Relaxed surfaces of NaTbSe2 (I41/amd)

Miller indices refer to the conventional cell with roughly a = 5.8 Å, c = 12.2 Å. A slab's termination, or an adsorbate's site, needn't be the most stable one. Unless it was free, the lattice is the bulk crystal's, which may come from another functional.

A (100) slab (8 Na, 16 Se and 8 Tb atoms), relaxed in r2SCAN+rVV10:
32
Lattice="5.7907 0 0 0 11.9311 0 0 0 24.0661" pbc="T T F"
Se 4.343 4.639 7.545
Se 1.448 7.292 7.545
Na 4.343 1.452 7.601
Na 1.448 10.479 7.601
Se 1.448 1.697 7.671
Se 4.343 10.234 7.671
Tb 1.448 4.467 7.915
Tb 4.343 7.465 7.915
Tb 1.448 1.464 10.475
Tb 4.343 10.467 10.475
Se 4.343 1.364 10.575
Se 1.448 4.354 10.643
Na 4.343 4.438 10.57
Na 1.448 7.494 10.57
Se 4.343 7.577 10.643
Se 1.448 10.567 10.575
Se 1.448 1.612 13.423
Se 4.343 10.319 13.423
Na 4.343 1.528 13.496
Se 4.343 4.602 13.491
Se 1.448 7.329 13.491
Na 1.448 10.403 13.496
Tb 1.448 4.501 13.591
Tb 4.343 7.43 13.591
Tb 1.448 1.499 16.151
Tb 4.343 10.432 16.151
Se 1.448 4.269 16.395
Se 4.343 7.662 16.395
Se 4.343 1.327 16.521
Na 4.343 4.513 16.465
Na 1.448 7.418 16.465
Se 1.448 10.604 16.521

A (101) slab (6 Na, 12 Se and 6 Tb atoms), relaxed in r2SCAN+rVV10:
24
Lattice="5.7907 0 0 -2.8954 6.6311 0 0 0 29.7063" pbc="T T F"
Na 1.448 1.607 7.725
Se 4.343 1.599 7.789
Se 1.448 4.212 8.969
Tb -1.448 3.921 9.241
Tb 4.343 0.113 10.172
Se -1.448 6.61 10.175
Se 4.343 2.635 11.632
Na 1.448 2.785 11.586
Na -1.448 5.501 12.9
Se 1.448 5.59 12.927
Tb 4.343 1.463 14.274
Se 1.448 1.619 14.257
Se -1.448 4.058 15.449
Tb 1.448 4.214 15.433
Se 4.343 0.087 16.779
Na 1.448 0.175 16.806
Na 4.343 2.892 18.12
Se 1.448 3.042 18.075
Tb 1.448 5.564 19.534
Se -1.448 5.698 19.531
Tb 1.448 1.756 20.465
Se 4.343 1.465 20.737
Se 1.448 4.078 21.917
Na -1.448 4.07 21.982

A (001) slab (6 Na, 12 Se and 6 Tb atoms), relaxed in r2SCAN+rVV10:
24
Lattice="5.7907 0 0 0 5.7907 0 0 0 30.5511" pbc="T T F"
Se 0 4.343 7.572
Na 0 1.448 7.83
Tb 2.895 4.343 7.95
Se 2.895 1.448 7.967
Na 0 4.343 10.65
Se 2.895 4.343 10.689
Tb 2.895 1.448 10.815
Se 0 1.448 10.955
Se 2.895 1.448 13.651
Tb 0 1.448 13.79
Na 2.895 4.343 13.817
Se 0 4.343 13.913
Se 0 1.448 16.638
Na 2.895 1.448 16.734
Tb 0 4.343 16.761
Se 2.895 4.343 16.9
Se 0 4.343 19.596
Tb 2.895 4.343 19.736
Na 0 1.448 19.901
Se 2.895 1.448 19.862
Tb 2.895 1.448 22.601
Se 2.895 4.343 22.584
Na 0 4.343 22.721
Se 0 1.448 22.98

A (102) slab (10 Na, 20 Se and 10 Tb atoms), relaxed in r2SCAN+rVV10:
40
Lattice="5.7907 0 0 0 16.6278 0 0 0 27.8453" pbc="T T F"
Na 1.448 1.077 7.857
Se 4.343 1.151 7.904
Se 1.448 15.466 9.624
Se 1.448 3.357 9.755
Na 4.343 7.599 9.843
Tb 4.343 15.773 9.845
Tb 4.343 3.004 9.921
Se 1.448 7.573 9.9
Na 1.448 1.077 11.739
Se 4.343 5.259 11.658
Tb 1.448 5.411 11.673
Se 4.343 1.074 11.865
Se 4.343 9.641 11.882
Na 1.448 13.834 11.907
Tb 1.448 9.279 12.048
Se 4.343 13.827 11.95
Se 1.448 11.56 13.73
Tb 4.343 11.708 13.779
Se 1.448 3.515 13.937
Se 1.448 7.31 13.909
Na 4.343 7.413 13.881
Na 4.343 3.412 13.965
Tb 4.343 15.744 14.067
Se 1.448 15.893 14.115
Tb 1.448 1.546 15.797
Na 1.448 13.619 15.938
Se 4.343 13.626 15.895
Se 4.343 1.184 15.963
Se 4.343 9.751 15.981
Na 1.448 9.748 16.106
Tb 1.448 5.414 16.173
Se 4.343 5.566 16.187
Se 1.448 3.252 17.945
Tb 4.343 7.821 17.924
Na 4.343 3.226 18.002
Tb 4.343 11.68 18.001
Se 1.448 7.468 18.09
Se 1.448 11.986 18.221
Se 4.343 9.674 19.941
Na 1.448 9.748 19.988

A (100) slab (12 Na, 24 Se and 12 Tb atoms), relaxed in r2SCAN+rVV10 with the first 16 atoms held:
48
Lattice="5.7907 0 0 0 11.9311 0 0 0 29.8568" pbc="T T F"
Na 4.343 1.491 13.481
Se 1.448 1.62 13.481
Tb 1.448 4.474 13.481
Se 4.343 4.603 13.481
Se 1.448 7.328 13.481
Tb 4.343 7.457 13.481
Se 4.343 10.311 13.481
Na 1.448 10.44 13.481
Se 4.343 1.363 16.376
Tb 1.448 1.491 16.376
Se 1.448 4.346 16.376
Na 4.343 4.474 16.376
Na 1.448 7.457 16.376
Se 4.343 7.586 16.376
Tb 4.343 10.44 16.376
Se 1.448 10.568 16.376
Se 4.343 4.64 7.525
Se 1.448 7.291 7.525
Na 4.343 1.447 7.624
Na 1.448 10.485 7.624
Se 1.448 1.692 7.709
Se 4.343 10.239 7.709
Tb 1.448 4.454 7.884
Tb 4.343 7.477 7.884
Tb 1.448 1.461 10.536
Na 4.343 4.42 10.547
Na 1.448 7.511 10.547
Tb 4.343 10.47 10.536
Se 4.343 1.364 10.582
Se 1.448 4.371 10.613
Se 4.343 7.56 10.613
Se 1.448 10.567 10.582
Se 1.448 1.594 19.244
Se 4.343 10.337 19.244
Na 4.343 1.546 19.31
Tb 1.448 4.504 19.32
Se 4.343 4.602 19.274
Se 1.448 7.33 19.274
Tb 4.343 7.427 19.32
Na 1.448 10.385 19.31
Tb 1.448 1.511 21.973
Tb 4.343 10.42 21.973
Se 1.448 4.273 22.148
Se 4.343 7.658 22.148
Na 4.343 4.519 22.233
Na 1.448 7.412 22.233
Se 4.343 1.326 22.332
Se 1.448 10.605 22.332
